Relaxed structures: Cmcm TiSi2(010) on Fd-3m Bi2Ir2O7(100)

9 cells of TiSi2(010) on 2 of Bi2Ir2O7(100), with [001] along [001]; the film is strained by −2.5% and −3.6% in the plane and +1.8% along its normal. The learned potential PET-MAD placed the film on the substrate, for up to three pairs of terminations. DFT then relaxed up to 6 Å on each side of the interface, with the rest of the substrate held and the rest of the film rigid, and the same atoms of each slab alone.

The interface (20 Bi, 20 Ir, 70 O, 72 Si and 36 Ti atoms), relaxed in r2SCAN+rVV10:
218
Lattice="7.2885 7.2885 0 -7.2885 7.2885 0 0 0 40.32" pbc="T T F"
Bi -3.648 8.682 7.064
Bi 3.641 8.682 7.064
Ir -0.004 5.726 7.34
Ir -0.004 13.014 7.34
O 0 3.889 7.716
O -3.644 10.671 7.665
O 3.645 10.671 7.665
O 0 11.178 7.716
O -5.648 5.985 8.115
O -1.651 5.989 8.109
O 1.641 5.985 8.115
O 5.637 5.989 8.109
O -5.628 8.809 8.155
O -1.665 8.807 8.156
O 1.661 8.809 8.155
O 5.624 8.807 8.156
O -3.645 7.418 8.809
O 3.643 7.418 8.809
Bi -1.866 3.544 9.143
Bi 1.86 3.547 9.146
Bi -1.866 10.833 9.143
Bi 1.86 10.836 9.146
Ir -5.446 7.337 9.519
Ir -1.842 7.336 9.519
Ir 1.842 7.337 9.519
Ir 5.447 7.336 9.519
O 0 7.279 10.285
O -0.001 14.568 10.285
O 0 3.601 10.525
O 0.001 10.89 10.525
O -5.166 5.849 10.798
O 2.123 5.849 10.798
O -2.12 5.851 10.799
O 5.168 5.851 10.799
O -5.156 8.832 10.757
O -2.131 8.833 10.757
O 2.132 8.832 10.757
O 5.158 8.833 10.757
O -3.646 3.658 11.216
O 3.643 3.658 11.216
Bi 0.002 5.453 11.918
Bi 0.002 12.741 11.918
Bi 0 1.895 11.998
Ir -3.642 5.463 12.023
Ir 3.647 5.463 12.023
Ir -3.643 9.145 12.028
Ir 3.645 9.145 12.028
Bi 0 9.183 11.998
O -3.644 7.288 12.844
O 3.644 7.288 12.844
O 0 0 13.298
O -2.143 2.143 13.298
O 2.143 2.143 13.298
O -5.146 5.146 13.298
O -2.143 5.146 13.298
O 2.143 5.146 13.298
O 5.146 5.146 13.298
O 0 7.289 13.298
O -2.143 9.431 13.298
O 2.143 9.431 13.298
O 0 3.644 13.751
O 0 10.933 13.751
Bi 1.887 7.297 14.539
Ir -1.828 10.927 14.526
Ir -1.789 3.64 14.564
Ir 1.824 3.643 14.567
Bi -1.834 7.08 14.638
Bi 5.461 7.231 14.616
Bi -5.432 7.349 14.579
Ir 1.83 10.934 14.553
O -3.635 10.894 15.391
O 3.669 10.855 15.382
O -1.344 5.137 15.799
O 1.608 5.185 15.832
O -1.592 9.387 15.765
O 1.603 9.416 15.847
O -1.534 12.452 15.784
O 1.482 12.505 15.808
O -1.504 2.163 15.887
O 1.527 2.154 15.882
O -0.058 0.079 16.248
O 0.001 7.279 16.163
O 3.668 7.278 16.264
O -3.766 7.266 16.469
Ir -0.028 9.072 16.947
Ir 0.101 5.579 17.118
Bi 3.724 9.435 17.079
Ir -0.06 12.879 17.118
Ir 0.001 1.831 17.171
Bi 3.504 5.314 17.177
Bi -3.439 9.241 17.21
Bi -4.597 5.645 17.712
O -0.068 10.938 17.714
O 0.195 3.741 18.025
O -1.561 8.776 18.205
O 5.596 5.83 18.292
O 1.661 6.07 18.345
O -1.215 5.979 18.474
O 5.784 8.679 18.465
O 1.204 8.884 18.617
O 1.222 1.396 18.923
Bi -2.028 4.191 19.21
Ti 1.146 3.143 19.517
Ti 5.776 7.162 19.455
O 2.844 3.826 19.577
Ir 2.299 7.523 19.551
Bi -0.449 10.094 19.564
O -3.981 6.821 19.725
Ir -6.402 6.802 19.766
O 3.468 9.115 19.939
O 1.054 12.053 19.956
O 4.059 6.436 20.429
Ti 3.405 4.425 21.293
Ti -3.912 6.949 21.479
Ti 1.112 7.04 21.657
Ti 3.475 9.369 21.699
Ti -1.346 4.439 21.836
Ti 1.003 12.007 21.762
Si -1.393 6.97 21.987
Ti -1.415 9.462 21.953
Si 1.087 4.345 22.119
Si 3.692 6.878 22.087
Si -6.629 7.317 22.062
Si -1.183 1.919 22.199
Si -3.931 9.409 22.218
Si -3.818 4.528 22.304
Si 1.028 9.493 22.329
Si -1.482 11.971 22.311
Si 2.282 5.753 23.638
Si -5.135 8.178 23.715
Si -0.159 3.319 23.814
Si -2.55 5.798 23.802
Si -0.236 8.173 23.821
Si 4.682 8.158 23.777
Si -0.172 13.157 23.804
Si -2.645 10.625 23.851
Si 2.241 10.649 23.984
Ti -2.61 3.334 24.524
Ti 2.25 3.351 24.519
Ti -0.147 5.767 24.52
Ti 4.656 5.772 24.523
Ti -2.668 8.195 24.522
Ti 2.233 8.195 24.526
Ti -0.191 10.661 24.536
Ti -0.199 0.93 24.56
Ti -5.02 5.799 24.551
Si -1.408 2.133 26.533
Si 1.03 2.135 26.541
Si -3.827 4.565 26.527
Si -1.397 4.565 26.523
Si 1.028 4.559 26.523
Si 3.449 4.562 26.536
Si -6.259 6.994 26.534
Si -3.829 6.996 26.531
Si -1.399 6.99 26.518
Si 1.028 6.983 26.513
Si 3.455 6.99 26.525
Si 5.88 6.991 26.544
Si -3.843 9.419 26.523
Si -1.407 9.416 26.523
Si 1.023 9.414 26.527
Si 3.455 9.416 26.529
Si -1.405 11.857 26.53
Si 1.025 11.855 26.532
Ti -0.189 3.348 28.538
Ti -2.619 5.777 28.538
Ti 2.24 5.777 28.538
Ti -5.048 8.207 28.538
Ti -0.189 8.207 28.538
Ti 4.67 8.207 28.538
Ti -2.619 10.636 28.538
Ti 2.24 10.636 28.538
Ti -0.189 13.066 28.538
Si -0.189 0.918 29.191
Si -2.619 3.347 29.191
Si 2.24 3.347 29.191
Si -5.048 5.777 29.191
Si -0.189 5.777 29.191
Si 4.67 5.777 29.191
Si -2.619 8.207 29.191
Si 2.24 8.207 29.191
Si -0.189 10.636 29.191
Si 1.027 2.131 30.831
Si -1.402 4.56 30.831
Si 3.457 4.56 30.831
Si -3.832 6.99 30.831
Si 1.027 6.99 30.831
Si 5.886 6.99 30.831
Si -1.402 9.419 30.831
Si 3.457 9.419 30.831
Si 1.027 11.849 30.831
Ti -1.401 2.13 31.364
Ti -3.831 4.559 31.364
Ti 1.028 4.559 31.364
Ti -6.26 6.989 31.364
Ti -1.401 6.989 31.364
Ti 3.458 6.989 31.364
Ti -3.831 9.418 31.364
Ti 1.028 9.418 31.364
Ti -1.401 11.848 31.364
Si -0.188 0.916 33.424
Si -2.618 3.345 33.424
Si -0.185 3.343 33.42
Si 2.241 3.345 33.424
Si -5.047 5.775 33.424
Si -2.615 5.772 33.42
Si -0.188 5.775 33.424
Si 2.244 5.772 33.42
Si 4.671 5.775 33.424
Si -5.044 8.202 33.42
Si -2.618 8.204 33.424
Si -0.185 8.202 33.42
Si 2.241 8.204 33.424
Si 4.674 8.202 33.42
Si -2.615 10.632 33.42
Si -0.188 10.634 33.424
Si 2.244 10.632 33.42
Si -0.185 13.061 33.42

The strained slab of Cmcm TiSi2(010) alone (72 Si and 36 Ti atoms), relaxed in r2SCAN+rVV10:
108
Lattice="7.2885 7.2885 0 -7.2885 7.2885 0 0 0 25.6" pbc="T T F"
Ti 0.967 2.196 6.961
Ti -1.46 4.627 6.963
Ti 3.399 4.631 6.963
Ti -3.894 7.06 6.961
Ti 0.962 7.054 6.964
Ti 5.821 7.057 6.962
Ti -1.461 9.484 6.965
Ti 3.397 9.49 6.963
Ti 0.97 11.911 6.961
Si -1.462 2.198 7.116
Si -3.89 4.63 7.098
Si 0.968 4.626 7.119
Si -6.324 7.054 7.112
Si -1.464 7.055 7.081
Si 3.393 7.059 7.122
Si -1.461 11.915 7.062
Si -3.891 9.489 7.167
Si 0.968 9.484 7.184
Si -0.243 3.407 8.903
Si -2.677 5.847 8.894
Si 2.18 5.842 8.906
Si -5.118 8.266 8.909
Si -0.263 8.255 8.911
Si 4.608 8.277 8.904
Si -2.661 10.716 8.902
Si 2.197 10.712 8.911
Si -0.254 13.121 8.891
Ti -0.252 0.978 9.669
Ti -2.671 3.416 9.671
Ti 2.189 3.411 9.667
Ti -5.109 5.844 9.67
Ti -0.248 5.835 9.672
Ti 4.61 5.848 9.671
Ti -2.685 8.278 9.669
Ti 2.177 8.274 9.667
Ti -0.239 10.694 9.669
Si -1.462 2.197 11.673
Si 0.967 2.197 11.662
Si -3.891 4.628 11.672
Si -1.462 4.627 11.665
Si 0.968 4.626 11.672
Si 3.397 4.628 11.663
Si -6.323 7.056 11.673
Si -3.893 7.057 11.663
Si -1.464 7.056 11.671
Si 0.966 7.056 11.663
Si 3.396 7.058 11.672
Si 5.825 7.056 11.664
Si -3.892 9.487 11.673
Si -1.463 9.486 11.663
Si 0.967 9.485 11.673
Si 3.397 9.487 11.663
Si -1.461 11.916 11.671
Si 0.968 11.915 11.663
Ti -0.248 3.412 13.688
Ti -2.677 5.842 13.688
Ti 2.182 5.842 13.688
Ti -5.107 8.271 13.688
Ti -0.248 8.271 13.688
Ti 4.611 8.271 13.688
Ti -2.677 10.701 13.688
Ti 2.182 10.701 13.688
Ti -0.248 13.13 13.688
Si -0.248 0.983 14.34
Si -2.677 3.412 14.34
Si 2.182 3.412 14.34
Si -5.107 5.842 14.34
Si -0.248 5.842 14.34
Si 4.612 5.842 14.34
Si -2.677 8.271 14.34
Si 2.182 8.271 14.34
Si -0.248 10.701 14.34
Si 0.969 2.196 15.98
Si -1.461 4.625 15.98
Si 3.398 4.625 15.98
Si -3.89 7.054 15.98
Si 0.969 7.054 15.98
Si 5.828 7.054 15.98
Si -1.461 9.484 15.98
Si 3.398 9.484 15.98
Si 0.969 11.914 15.98
Ti -1.46 2.195 16.513
Ti -3.889 4.624 16.513
Ti 0.97 4.624 16.513
Ti -6.319 7.054 16.513
Ti -1.46 7.054 16.513
Ti 3.399 7.054 16.513
Ti -3.889 9.483 16.513
Ti 0.97 9.483 16.513
Ti -1.46 11.913 16.513
Si -0.247 0.98 18.573
Si -2.676 3.41 18.573
Si -0.243 3.408 18.569
Si 2.183 3.41 18.573
Si -5.106 5.84 18.573
Si -2.673 5.837 18.569
Si -0.247 5.84 18.573
Si 2.186 5.837 18.569
Si 4.612 5.84 18.573
Si -5.102 8.267 18.569
Si -2.676 8.269 18.573
Si -0.243 8.267 18.569
Si 2.183 8.269 18.573
Si 4.616 8.267 18.569
Si -2.673 10.696 18.569
Si -0.247 10.698 18.573
Si 2.186 10.696 18.569
Si -0.243 13.126 18.569

The interface (20 Bi, 20 Ir, 70 O, 72 Si and 36 Ti atoms), relaxed in r2SCAN+rVV10:
218
Lattice="7.2885 7.2885 0 -7.2885 7.2885 0 0 0 40.32" pbc="T T F"
Bi -3.648 8.682 6.932
Bi 3.641 8.682 6.932
Ir -0.004 5.726 7.208
Ir -0.004 13.014 7.208
O -3.644 10.671 7.533
O 3.645 10.671 7.533
O 0 3.889 7.584
O 0 11.178 7.584
O -5.648 5.985 7.983
O -1.651 5.989 7.977
O 1.641 5.985 7.983
O 5.637 5.989 7.977
O -5.628 8.809 8.023
O -1.665 8.807 8.024
O 1.661 8.809 8.023
O 5.624 8.807 8.024
O -3.645 7.418 8.677
O 3.643 7.418 8.677
Bi -1.866 3.544 9.011
Bi 1.86 3.547 9.014
Bi -1.866 10.833 9.011
Bi 1.86 10.836 9.014
Ir -5.446 7.337 9.387
Ir -1.842 7.336 9.387
Ir 1.842 7.337 9.387
Ir 5.447 7.336 9.387
O 0 7.279 10.153
O -0.001 14.568 10.153
O 0 3.601 10.393
O 0.001 10.89 10.393
O -5.156 8.832 10.625
O -2.131 8.833 10.625
O 2.132 8.832 10.625
O 5.158 8.833 10.625
O -5.166 5.849 10.666
O 2.123 5.849 10.666
O -2.12 5.851 10.667
O 5.168 5.851 10.667
O -3.646 3.658 11.084
O 3.643 3.658 11.084
Bi 0.002 5.453 11.786
Bi 0.002 12.741 11.786
Bi 0 1.895 11.866
Ir -3.642 5.463 11.891
Ir 3.647 5.463 11.891
Ir -3.643 9.145 11.896
Ir 3.645 9.145 11.896
Bi 0 9.183 11.866
O -3.644 7.288 12.712
O 3.644 7.288 12.712
O 0 0 13.165
O -2.143 2.143 13.165
O 2.143 2.143 13.165
O -5.146 5.146 13.165
O -2.143 5.146 13.165
O 2.143 5.146 13.165
O 5.146 5.146 13.165
O 0 7.289 13.165
O -2.143 9.431 13.165
O 2.143 9.431 13.165
O 0 3.644 13.619
O 0 10.933 13.619
Ir -1.831 3.645 14.425
Ir 1.846 3.642 14.431
Bi -1.855 7.323 14.449
Bi 1.863 7.27 14.431
Ir -1.844 10.94 14.429
Ir 1.839 10.945 14.413
Bi -5.454 7.317 14.5
Bi 5.451 7.306 14.495
O -3.644 10.87 15.258
O 3.64 10.872 15.271
O -1.477 2.12 15.639
O -1.466 12.47 15.609
O 1.53 12.488 15.606
O 1.492 2.134 15.699
O -1.572 5.164 15.717
O 1.559 5.178 15.665
O -1.567 9.444 15.745
O 1.548 9.403 15.692
O 0.005 0.025 16.102
O -0.009 7.33 16.092
O 3.624 7.389 16.12
O -3.571 7.324 16.158
Ir 0.022 12.742 16.82
Ir -0.038 1.864 16.927
Ir 0.008 5.535 16.873
Ir -0.012 9.123 16.955
Bi 3.406 9.285 17.09
Bi 3.488 5.408 17.256
Bi -3.426 5.534 17.328
Bi -3.53 9.137 17.41
O -0.021 3.709 17.581
O 0.065 10.95 17.561
O 1.511 5.953 18.071
O -1.402 5.873 18.207
O 1.526 8.733 18.181
O -1.325 13.038 18.216
O 1.47 13.025 18.198
O -1.489 1.609 18.292
O -1.475 9.085 18.353
O 1.278 1.617 18.529
O -3.703 7.242 18.918
O 3.068 3.874 19.047
O 3.749 6.8 19.046
Bi -1.412 3.766 19.281
Bi -1.061 11.063 19.5
Ir 6.583 7.404 19.584
Ir 1.695 7.141 19.703
Si 1.012 13.016 19.762
Si 0.913 1.735 20.14
Si 4.635 6.457 20.446
Si -4.296 7.111 20.445
Si 2.565 4.169 20.562
Si 2.769 8.895 20.816
Si -0.046 6.444 20.908
O 1.643 10.133 20.938
Si -2.269 8.991 21.476
Si -2.559 3.989 21.744
Ti 2.283 11.849 21.739
Ti 0.228 8.888 21.838
Ti 0.052 4.067 21.908
Ti 5.039 8.786 21.925
Ti 0.056 14.002 21.899
Ti -2.333 6.523 22.025
Ti 2.523 6.515 21.988
Ti -4.708 9.082 22.032
Ti -2.488 11.47 21.967
Si -1.115 10.204 23.843
Si 3.707 10.185 23.847
Si -1.115 2.875 23.908
Si 1.301 2.942 23.928
Si -1.143 5.311 23.923
Si 1.276 5.336 23.921
Si -3.608 5.366 23.933
Si -5.971 7.826 23.934
Si -3.541 7.798 23.946
Si -1.101 7.77 23.922
Si 1.32 7.779 23.908
Si 3.755 7.772 23.928
Si 1.29 10.258 23.921
Si -1.152 12.639 23.871
Si 1.255 12.714 23.907
Si 3.704 5.355 23.974
Si 6.181 7.759 23.961
Si -3.555 10.232 23.993
Ti -2.359 4.123 25.929
Ti 2.515 9.002 25.937
Ti 0.092 11.428 25.932
Ti 0.092 1.71 25.98
Ti 2.512 4.139 25.996
Ti -4.78 6.572 25.978
Ti 0.088 6.563 25.963
Ti 4.947 6.561 25.975
Ti -2.326 9 25.957
Si 0.086 4.137 26.576
Si -2.343 6.567 26.576
Si 2.516 6.567 26.576
Si -4.773 8.996 26.576
Si 0.086 8.996 26.576
Si 4.945 8.996 26.576
Si -2.343 11.426 26.576
Si 2.516 11.426 26.576
Si 0.086 13.855 26.576
Si -1.127 2.92 28.188
Si -3.556 5.349 28.188
Si 1.303 5.349 28.188
Si -5.986 7.779 28.188
Si -1.127 7.779 28.188
Si 3.732 7.779 28.188
Si -3.556 10.209 28.188
Si 1.303 10.209 28.188
Si -1.127 12.638 28.188
Ti 1.304 2.919 28.786
Ti -1.126 5.349 28.786
Ti 3.733 5.349 28.786
Ti -3.555 7.778 28.786
Ti 1.304 7.778 28.786
Ti 6.163 7.778 28.786
Ti -1.126 10.208 28.786
Ti 3.733 10.208 28.786
Ti 1.304 12.637 28.786
Si 0.089 1.706 30.797
Si -2.34 4.136 30.797
Si 0.089 4.135 30.807
Si 2.519 4.136 30.797
Si -4.77 6.566 30.797
Si -2.34 6.565 30.807
Si 0.089 6.566 30.797
Si 2.519 6.565 30.807
Si 4.948 6.566 30.797
Si -4.77 8.994 30.807
Si -2.34 8.995 30.797
Si 0.089 8.994 30.807
Si 2.519 8.995 30.797
Si 4.948 8.994 30.807
Si -2.34 11.424 30.807
Si 0.089 11.425 30.797
Si 2.519 11.424 30.807
Si 0.089 13.853 30.807
Ti -1.13 2.918 32.774
Ti -3.559 5.348 32.774
Ti 1.3 5.348 32.774
Ti -5.989 7.777 32.774
Ti -1.13 7.777 32.774
Ti 3.729 7.777 32.774
Ti -3.559 10.207 32.774
Ti 1.3 10.207 32.774
Ti -1.13 12.636 32.774
Si 1.3 2.918 33.437
Si -1.13 5.348 33.437
Si 3.729 5.348 33.437
Si -3.559 7.777 33.437
Si 1.3 7.777 33.437
Si 6.159 7.777 33.437
Si -1.129 10.207 33.437
Si 3.729 10.207 33.437
Si 1.3 12.636 33.437

The strained slab of Cmcm TiSi2(010) alone (72 Si and 36 Ti atoms), relaxed in r2SCAN+rVV10:
108
Lattice="7.2885 7.2885 0 -7.2885 7.2885 0 0 0 25.6" pbc="T T F"
Si 0.418 1.626 6.793
Si -2.012 4.055 6.792
Si 2.847 4.055 6.793
Si -4.441 6.485 6.793
Si 0.418 6.485 6.792
Si 5.277 6.485 6.792
Si -2.012 8.914 6.792
Si 2.847 8.914 6.793
Si 0.418 11.344 6.793
Ti 0.418 4.055 7.368
Ti -2.012 6.485 7.368
Ti 2.847 6.485 7.368
Ti -4.441 8.914 7.368
Ti 0.418 8.914 7.368
Ti 5.277 8.914 7.368
Ti -2.012 11.344 7.368
Ti 2.847 11.344 7.368
Ti 0.418 13.773 7.368
Si 1.633 2.841 9.346
Si -0.797 5.27 9.346
Si 4.062 5.27 9.346
Si -3.227 7.7 9.346
Si 1.633 7.7 9.346
Si 6.492 7.7 9.346
Si -0.797 10.129 9.346
Si 4.062 10.129 9.346
Si 1.633 12.559 9.346
Si -0.797 2.84 9.356
Si -3.227 5.27 9.356
Si 1.633 5.27 9.356
Si -5.656 7.699 9.356
Si -0.797 7.699 9.356
Si 4.062 7.699 9.356
Si -3.227 10.129 9.356
Si 1.633 10.129 9.356
Si -0.797 12.558 9.356
Ti 0.418 1.626 11.365
Ti -2.012 4.055 11.365
Ti 2.847 4.055 11.365
Ti -4.441 6.485 11.365
Ti 0.418 6.485 11.365
Ti 5.277 6.485 11.365
Ti -2.012 8.914 11.365
Ti 2.847 8.914 11.365
Ti 0.418 11.344 11.365
Si 0.418 4.056 12.003
Si -2.012 6.485 12.003
Si 2.847 6.485 12.003
Si -4.441 8.915 12.003
Si 0.418 8.915 12.003
Si 5.277 8.915 12.003
Si -2.012 11.344 12.003
Si 2.847 11.344 12.003
Si 0.417 13.774 12.003
Si -0.796 2.838 13.616
Si -3.225 5.268 13.616
Si 1.634 5.268 13.616
Si -5.655 7.697 13.616
Si -0.796 7.697 13.616
Si 4.064 7.697 13.616
Si -3.225 10.127 13.616
Si 1.634 10.127 13.616
Si -0.796 12.556 13.616
Ti 1.635 2.837 14.214
Ti -0.795 5.267 14.214
Ti 4.064 5.267 14.214
Ti -3.224 7.696 14.214
Ti 1.635 7.696 14.214
Ti 6.494 7.696 14.214
Ti -0.795 10.126 14.214
Ti 4.064 10.126 14.214
Ti 1.635 12.556 14.214
Si 0.421 1.625 16.225
Si -2.009 4.054 16.225
Si 0.421 4.053 16.234
Si 2.85 4.054 16.225
Si -4.439 6.484 16.225
Si -2.009 6.483 16.234
Si 0.42 6.484 16.225
Si 2.85 6.483 16.234
Si 5.279 6.484 16.225
Si -4.438 8.912 16.234
Si -2.009 8.913 16.225
Si 0.421 8.912 16.234
Si 2.85 8.913 16.225
Si 5.28 8.912 16.234
Si -2.009 11.342 16.234
Si 0.421 11.343 16.225
Si 2.85 11.342 16.234
Si 0.421 13.771 16.234
Ti -0.799 2.837 18.202
Ti -3.228 5.266 18.202
Ti 1.631 5.266 18.202
Ti -5.658 7.696 18.202
Ti -0.799 7.696 18.202
Ti 4.061 7.696 18.202
Ti -3.228 10.125 18.202
Ti 1.631 10.125 18.202
Ti -0.799 12.555 18.202
Si 1.631 2.837 18.865
Si -0.798 5.266 18.865
Si 4.061 5.266 18.865
Si -3.228 7.696 18.865
Si 1.631 7.696 18.865
Si 6.49 7.696 18.865
Si -0.798 10.125 18.865
Si 4.061 10.125 18.865
Si 1.631 12.555 18.865
